Relaxed point defects in Zn2Te2MgSe (P3m1)

Each is one defect in a periodic cell, named by the atoms that it adds and removes. Nearby atoms may have rearranged, and its site needn't be the most stable one. Unless it was free, the lattice is the bulk crystal's, which may come from another functional.

Sb in place of one Te atom (Mg9SbSe9Te17Zn18, charge +3), relaxed in r2SCAN:
54
Lattice="-6.4414 3.7189 10.4968 -6.4414 -3.7189 -10.4968 0 -7.4379 10.4968" pbc="T T T"
Te -6.529 -6.245 -6.017
Te -8.707 -2.568 -5.967
Mg -6.399 -6.212 -3.197
Mg -8.587 -2.472 -3.152
Se -6.443 -3.738 -2.472
Mg -4.259 -2.495 -2.526
Zn -6.418 -3.73 -0.001
Zn -8.511 -0.023 -0.046
Zn -4.269 -0.006 0.002
Te -4.26 -4.949 0.896
Te -10.653 -1.307 0.863
Te -6.403 -1.258 0.903
Te -2.136 -1.272 0.897
Te -8.52 -4.955 0.982
Te -6.062 -8.889 1.219
Sb -4.402 -9.896 3.375
Zn -4.278 -4.89 3.512
Zn -10.886 -1.39 3.521
Zn -2.203 -1.294 3.511
Zn -6.486 -1.213 3.539
Zn -7.122 -8.299 3.556
Zn -8.672 -4.885 3.635
Te -10.747 -6.198 4.515
Te -2.177 -6.15 4.473
Te -6.426 -6.069 4.525
Te -8.657 -2.383 4.487
Te -4.35 -2.45 4.455
Te -6.569 1.249 4.48
Mg -10.725 -6.202 7.321
Mg -6.444 -6.194 7.344
Mg -2.114 -6.224 7.295
Mg -8.584 -2.513 7.312
Mg -4.274 -2.477 7.25
Mg -6.413 1.259 7.303
Se -8.577 -7.441 8.018
Se -4.278 -7.42 8.028
Se -6.405 -3.714 8.034
Se -2.115 -3.733 8.041
Se -8.533 -0.031 8.039
Se -4.279 -0.009 8.05
Se -10.731 -3.737 8.072
Zn -2.49 -3.513 10.388
Zn -10.578 -3.666 10.499
Zn -6.3 -3.679 10.472
Zn -4.26 -0.126 10.49
Zn -8.524 -0.036 10.509
Zn -6.416 3.573 10.501
Te -8.452 -4.964 11.328
Te -6.405 -1.257 11.441
Te -4.252 -5.01 11.478
Zn -8.575 -4.806 13.976
Zn -4.409 -4.934 14.13
Zn -6.437 -1.273 14.07
Se -6.423 -3.709 18.571

Sb in place of one Te atom (Mg24SbSe24Te47Zn48, charge -1), relaxed in r2SCAN:
144
Lattice="6.4414 11.1568 -10.4968 6.4414 11.1568 10.4968 12.8828 -7.4379 -10.4968" pbc="T T T"
Zn 17.186 2.507 -17.46
Zn 19.324 6.19 -17.532
Zn 15.057 6.184 -17.447
Te 17.186 4.96 -16.502
Mg 15.029 1.232 -13.717
Mg 12.886 4.958 -13.721
Mg 17.171 4.955 -13.719
Mg 10.731 8.684 -13.711
Mg 15.035 8.674 -13.727
Mg 19.326 8.685 -13.721
Se 12.884 -0.004 -12.955
Se 12.883 7.44 -12.959
Se 15.024 3.713 -12.948
Se 19.325 3.724 -12.95
Se 17.18 7.437 -12.949
Se 19.326 11.165 -12.948
Zn 12.888 -7.339 -10.475
Zn 14.939 -3.769 -10.475
Zn 12.87 -0.027 -10.473
Zn 17.16 0.006 -10.487
Zn 10.733 3.715 -10.486
Zn 15.011 3.714 -10.478
Zn 19.312 3.726 -10.479
Zn 8.591 7.446 -10.488
Zn 12.874 7.446 -10.485
Zn 17.162 7.446 -10.478
Zn 21.459 7.45 -10.479
Zn 10.705 11.175 -10.476
Zn 15.018 11.161 -10.486
Zn 19.32 11.176 -10.477
Zn 23.608 11.171 -10.487
Sb 12.88 -4.958 -9.585
Te 10.709 -1.24 -9.595
Te 15.041 -1.24 -9.6
Te 8.579 2.49 -9.585
Te 12.873 2.468 -9.582
Te 17.172 2.489 -9.581
Te 10.737 6.192 -9.587
Te 15.021 6.198 -9.58
Te 19.316 6.207 -9.577
Te 8.579 9.904 -9.597
Te 12.87 9.927 -9.593
Te 17.173 9.928 -9.583
Te 21.464 9.924 -9.58
Te 15.042 13.64 -9.586
Te 23.629 13.63 -9.602
Te 19.334 13.653 -9.582
Zn 10.763 -1.259 -6.953
Zn 15.006 -1.262 -6.957
Zn 8.595 9.947 -6.955
Zn 10.715 13.616 -6.961
Zn 8.596 2.473 -6.934
Zn 12.887 2.465 -6.932
Zn 17.177 2.47 -6.931
Zn 6.454 6.215 -6.945
Zn 10.746 6.198 -6.936
Zn 15.035 6.191 -6.929
Zn 19.328 6.196 -6.924
Zn 12.882 9.917 -6.944
Zn 17.186 9.916 -6.931
Zn 21.478 9.922 -6.93
Zn 15.034 13.628 -6.936
Zn 19.338 13.637 -6.933
Te 8.601 -2.485 -6.033
Te 12.885 -2.495 -6.007
Te 6.446 1.233 -6.027
Te 10.737 1.229 -6.031
Te 15.035 1.227 -6.028
Te 12.887 4.949 -6.026
Te 4.312 4.966 -6.039
Te 8.595 4.96 -6.034
Te 17.179 4.952 -6.026
Te 6.45 8.689 -6.038
Te 10.734 8.678 -6.035
Te 15.029 8.68 -6.039
Te 19.331 8.68 -6.026
Te 8.585 12.403 -6.006
Te 12.882 12.398 -6.036
Te 17.185 12.398 -6.027
Te 21.488 12.401 -6.031
Te 10.728 16.102 -6.035
Te 15.033 16.113 -6.034
Te 19.332 16.117 -6.03
Mg 6.435 1.241 -3.214
Mg 10.738 1.238 -3.224
Mg 15.036 1.244 -3.218
Mg 4.299 4.962 -3.225
Mg 8.596 4.959 -3.224
Mg 12.896 4.961 -3.213
Mg 17.196 4.969 -3.198
Mg 6.443 8.687 -3.233
Mg 10.733 8.68 -3.228
Mg 15.027 8.679 -3.224
Mg 19.325 8.658 -3.198
Mg 8.593 12.394 -3.225
Mg 12.88 12.399 -3.228
Mg 17.181 12.386 -3.215
Mg 10.729 16.112 -3.232
Mg 15.033 16.11 -3.224
Se 4.291 0.003 -2.46
Se 8.588 -0.002 -2.463
Se 2.17 3.732 -2.484
Se 6.451 3.724 -2.465
Se 10.743 3.72 -2.464
Se 15.037 3.72 -2.457
Se 4.304 7.444 -2.465
Se 8.586 7.44 -2.465
Se 12.874 7.444 -2.461
Se 17.156 7.451 -2.479
Se 10.74 11.156 -2.453
Se 15.021 11.161 -2.462
Se 8.586 14.873 -2.453
Se 12.88 14.878 -2.464
Se 17.181 14.871 -2.464
Se 10.738 18.586 -2.465
Se 15.031 18.585 -2.466
Zn 6.438 3.712 0.01
Zn 10.741 3.724 0.01
Zn 15.052 3.745 0.024
Zn 8.574 7.44 0.009
Zn 12.876 7.434 0.015
Zn 17.256 7.39 0.028
Zn 10.729 11.161 0.018
Zn 15.029 11.163 0.014
Zn 12.875 14.885 0.009
Te 4.3 2.499 0.895
Te 6.433 6.199 0.901
Te 10.72 6.204 0.911
Te 15.019 6.224 0.905
Te 8.583 9.921 0.915
Te 12.877 9.921 0.909
Te 10.729 13.643 0.912
Te 12.88 17.363 0.901
Zn 6.43 6.176 3.553
Zn 10.745 6.194 3.562
Zn 8.592 9.913 3.567
Zn 12.899 9.906 3.56
Zn 10.742 13.636 3.565
Te 6.446 8.658 4.457
Te 10.743 8.676 4.469
Te 8.598 12.394 4.47
Mg 6.443 8.674 7.272
Mg 8.573 12.408 7.297
Se 6.444 11.132 8.014

Sb in place of one Te atom (Mg24SbSe24Te47Zn48, charge +1, atomic moments summing to 1.3 μB), relaxed in r2SCAN:
144
Lattice="6.4414 11.1568 -10.4968 6.4414 11.1568 10.4968 12.8828 -7.4379 -10.4968" pbc="T T T"
Zn 19.319 6.134 -17.467
Zn 17.162 2.457 -17.433
Zn 15.059 6.179 -17.443
Te 17.177 4.929 -16.501
Mg 15.021 1.247 -13.718
Mg 12.876 4.969 -13.724
Mg 17.169 4.953 -13.698
Mg 10.726 8.691 -13.712
Mg 15.02 8.682 -13.716
Mg 19.319 8.671 -13.734
Se 15.021 -3.692 -12.997
Se 12.873 0.015 -12.959
Se 17.175 0.012 -12.964
Se 15.017 3.723 -12.953
Se 12.871 7.447 -12.956
Se 17.171 7.439 -12.969
Se 21.467 7.439 -12.969
Se 19.315 11.151 -12.972
Se 23.609 11.169 -12.956
Zn 14.965 -3.701 -10.543
Zn 12.878 0.027 -10.488
Zn 17.182 0.018 -10.503
Zn 10.728 3.738 -10.489
Zn 15.026 3.74 -10.488
Zn 8.566 7.429 -10.493
Zn 17.183 7.443 -10.505
Zn 12.868 7.453 -10.486
Zn 6.453 11.164 -10.453
Zn 10.713 11.17 -10.482
Zn 15.009 11.165 -10.484
Zn 19.311 11.152 -10.505
Zn 23.599 11.157 -10.489
Te 10.731 -1.219 -9.592
Te 15.021 -1.236 -9.595
Te 8.58 2.492 -9.585
Te 12.878 2.5 -9.582
Te 17.172 2.489 -9.588
Te 10.723 6.208 -9.579
Te 15.023 6.215 -9.589
Te 19.321 6.192 -9.594
Te 8.582 9.909 -9.561
Te 12.859 9.928 -9.586
Te 17.16 9.92 -9.6
Te 21.454 9.91 -9.594
Te 14.995 13.641 -9.576
Te 19.306 13.632 -9.593
Te 23.601 13.644 -9.579
Sb 12.86 -4.951 -9.548
Zn 17.175 9.906 -6.958
Zn 10.758 -1.26 -6.943
Zn 15.037 -1.241 -6.946
Zn 8.607 2.464 -6.939
Zn 12.902 2.481 -6.94
Zn 17.194 2.489 -6.944
Zn 6.45 6.179 -6.943
Zn 10.742 6.183 -6.933
Zn 15.046 6.201 -6.945
Zn 19.342 6.186 -6.947
Zn 8.583 9.909 -6.91
Zn 12.868 9.908 -6.942
Zn 21.472 9.896 -6.948
Zn 10.715 13.648 -6.946
Zn 15.02 13.634 -6.926
Zn 19.316 13.616 -6.946
Te 19.318 8.669 -6.053
Te 8.607 -2.494 -6.034
Te 12.897 -2.507 -6.048
Te 6.456 1.224 -6.029
Te 10.753 1.228 -6.035
Te 15.044 1.238 -6.037
Te 4.299 4.943 -6.041
Te 8.594 4.943 -6.026
Te 12.894 4.955 -6.029
Te 17.184 4.96 -6.029
Te 6.434 8.659 -6.034
Te 10.733 8.661 -6.024
Te 15.021 8.682 -6.045
Te 8.596 12.387 -6.008
Te 12.861 12.398 -6.047
Te 17.167 12.387 -6.038
Te 21.459 12.375 -6.036
Te 10.745 16.124 -6.037
Te 15.041 16.121 -6.037
Te 19.339 16.104 -6.045
Mg 6.427 1.243 -3.212
Mg 10.723 1.236 -3.221
Mg 15.019 1.243 -3.221
Mg 4.297 4.974 -3.229
Mg 8.579 4.952 -3.212
Mg 12.872 4.951 -3.215
Mg 17.166 4.971 -3.207
Mg 6.443 8.68 -3.225
Mg 10.732 8.673 -3.216
Mg 15.008 8.698 -3.235
Mg 19.308 8.7 -3.241
Mg 8.59 12.393 -3.212
Mg 12.868 12.408 -3.236
Mg 17.169 12.411 -3.224
Mg 10.728 16.127 -3.224
Mg 15.023 16.126 -3.224
Se 4.277 0.012 -2.454
Se 8.574 0.004 -2.457
Se 6.426 3.723 -2.451
Se 10.723 3.713 -2.454
Se 15.019 3.72 -2.456
Se 8.585 7.433 -2.463
Se 12.881 7.433 -2.466
Se 17.156 7.466 -2.507
Se 6.442 11.155 -2.463
Se 10.737 11.151 -2.464
Se 15.015 11.175 -2.473
Se 12.873 14.884 -2.469
Se 17.17 14.889 -2.461
Se 15.017 18.607 -2.46
Se 19.315 3.74 -2.443
Zn 6.41 3.733 0.017
Zn 10.711 3.72 0.015
Zn 15.011 3.732 0.014
Zn 8.603 7.435 -0.003
Zn 12.91 7.437 -0.006
Zn 17.246 7.48 -0.045
Zn 10.748 11.143 -0.005
Zn 6.455 11.151 -0.003
Zn 15.024 11.185 -0.009
Zn 8.591 14.868 -0.008
Zn 12.869 14.87 -0.005
Te 4.235 2.489 0.906
Te 6.438 6.206 0.914
Te 10.754 6.197 0.907
Te 15.074 6.208 0.902
Te 8.595 9.908 0.911
Te 12.895 9.911 0.909
Te 10.73 13.62 0.905
Te 12.862 17.35 0.908
Zn 6.454 6.212 3.562
Zn 10.759 6.195 3.554
Zn 8.609 9.917 3.558
Zn 12.908 9.901 3.555
Zn 10.759 13.62 3.552
Te 6.452 8.687 4.47
Te 10.752 8.673 4.466
Te 8.602 12.391 4.466
Mg 6.431 8.697 7.288
Mg 8.574 12.41 7.284

Sb in place of one Te atom (Mg24SbSe24Te47Zn48, atomic moments summing to 0.6 μB), relaxed in r2SCAN:
144
Lattice="6.4414 11.1568 -10.4968 6.4414 11.1568 10.4968 12.8828 -7.4379 -10.4968" pbc="T T T"
Zn 19.324 6.195 -17.489
Zn 17.19 2.495 -17.443
Zn 15.056 6.19 -17.438
Te 17.186 4.953 -16.497
Mg 15.035 1.244 -13.716
Mg 12.886 4.962 -13.708
Mg 17.176 4.957 -13.693
Mg 10.737 8.679 -13.712
Mg 15.032 8.677 -13.712
Mg 19.325 8.683 -13.701
Se 15.031 -3.707 -12.989
Se 12.888 0.005 -12.951
Se 15.026 3.719 -12.94
Se 12.884 7.44 -12.946
Se 17.174 7.441 -12.941
Se 19.323 11.163 -12.94
Zn 12.879 -7.383 -10.49
Zn 14.939 -3.671 -10.525
Zn 12.878 0.028 -10.479
Zn 17.184 0.022 -10.488
Zn 10.718 3.731 -10.473
Zn 15.013 3.734 -10.47
Zn 19.317 3.732 -10.47
Zn 8.572 7.435 -10.48
Zn 12.864 7.447 -10.473
Zn 17.159 7.449 -10.473
Zn 21.45 7.435 -10.473
Zn 23.602 11.14 -10.483
Zn 10.703 11.16 -10.478
Zn 15.005 11.16 -10.475
Zn 19.305 11.168 -10.472
Sb 12.865 -4.993 -9.561
Te 10.733 -1.216 -9.591
Te 15.025 -1.219 -9.586
Te 8.578 2.485 -9.581
Te 12.87 2.5 -9.577
Te 17.168 2.493 -9.58
Te 10.725 6.204 -9.579
Te 15.018 6.213 -9.574
Te 19.307 6.205 -9.577
Te 8.57 9.9 -9.586
Te 12.858 9.927 -9.579
Te 17.157 9.93 -9.58
Te 21.451 9.916 -9.584
Te 14.993 13.64 -9.573
Te 19.313 13.649 -9.581
Te 23.619 13.618 -9.592
Zn 15.017 -1.261 -6.932
Zn 10.76 -1.247 -6.94
Zn 8.601 2.477 -6.931
Zn 12.892 2.469 -6.93
Zn 17.186 2.461 -6.934
Zn 6.461 6.209 -6.946
Zn 10.752 6.198 -6.932
Zn 15.04 6.185 -6.927
Zn 19.335 6.184 -6.932
Zn 8.604 9.936 -6.944
Zn 12.887 9.907 -6.93
Zn 17.188 9.908 -6.936
Zn 21.492 9.914 -6.939
Zn 10.708 13.612 -6.942
Zn 15.024 13.627 -6.922
Zn 19.332 13.629 -6.932
Te 8.604 -2.485 -6.032
Te 12.887 -2.486 -6.005
Te 6.453 1.23 -6.032
Te 10.742 1.234 -6.025
Te 15.036 1.23 -6.03
Te 17.186 4.946 -6.029
Te 4.315 4.957 -6.042
Te 8.599 4.96 -6.028
Te 12.89 4.952 -6.021
Te 6.453 8.684 -6.036
Te 10.742 8.675 -6.025
Te 15.036 8.675 -6.034
Te 19.337 8.675 -6.044
Te 8.581 12.394 -5.998
Te 12.874 12.391 -6.033
Te 17.178 12.393 -6.028
Te 21.481 12.397 -6.032
Te 10.734 16.099 -6.04
Te 15.038 16.112 -6.033
Te 19.34 16.115 -6.029
Mg 6.439 1.235 -3.217
Mg 10.735 1.238 -3.211
Mg 15.033 1.231 -3.217
Mg 12.884 4.948 -3.21
Mg 17.193 4.948 -3.215
Mg 4.302 4.965 -3.231
Mg 8.586 4.954 -3.215
Mg 6.45 8.684 -3.223
Mg 10.746 8.673 -3.215
Mg 15.032 8.683 -3.227
Mg 19.325 8.687 -3.237
Mg 8.595 12.392 -3.195
Mg 12.885 12.396 -3.221
Mg 17.185 12.399 -3.214
Mg 10.734 16.104 -3.224
Mg 15.036 16.112 -3.217
Se 4.293 0.001 -2.455
Se 15.033 3.714 -2.461
Se 4.303 7.443 -2.458
Se 8.597 7.436 -2.458
Se 12.897 7.431 -2.457
Se 17.177 7.446 -2.497
Se 10.75 11.148 -2.452
Se 15.034 11.16 -2.464
Se 12.887 14.87 -2.462
Se 10.734 18.579 -2.458
Se 15.037 18.586 -2.458
Se 8.587 0 -2.448
Se 6.436 3.715 -2.448
Se 10.73 3.718 -2.442
Se 6.445 11.155 -2.441
Se 8.589 14.873 -2.445
Se 17.181 14.876 -2.45
Zn 6.405 3.728 0.022
Zn 10.711 3.725 0.028
Zn 15.044 3.707 0.004
Zn 8.609 7.449 0.006
Zn 12.93 7.437 0.005
Zn 17.265 7.486 -0.035
Zn 10.743 11.151 0.009
Zn 15.029 11.175 0.002
Zn 12.869 14.867 0.007
Te 4.219 2.488 0.908
Te 6.445 6.204 0.91
Te 10.763 6.205 0.913
Te 15.102 6.195 0.901
Te 8.591 9.922 0.914
Te 12.899 9.91 0.908
Te 10.725 13.63 0.91
Te 12.872 17.342 0.906
Zn 6.438 6.177 3.557
Zn 10.747 6.193 3.565
Zn 8.597 9.907 3.563
Zn 12.9 9.904 3.558
Zn 10.752 13.626 3.557
Te 6.449 8.66 4.458
Te 10.748 8.674 4.466
Te 8.602 12.391 4.465
Mg 6.443 8.659 7.271
Mg 8.578 12.389 7.281
Se 6.444 11.126 8.011
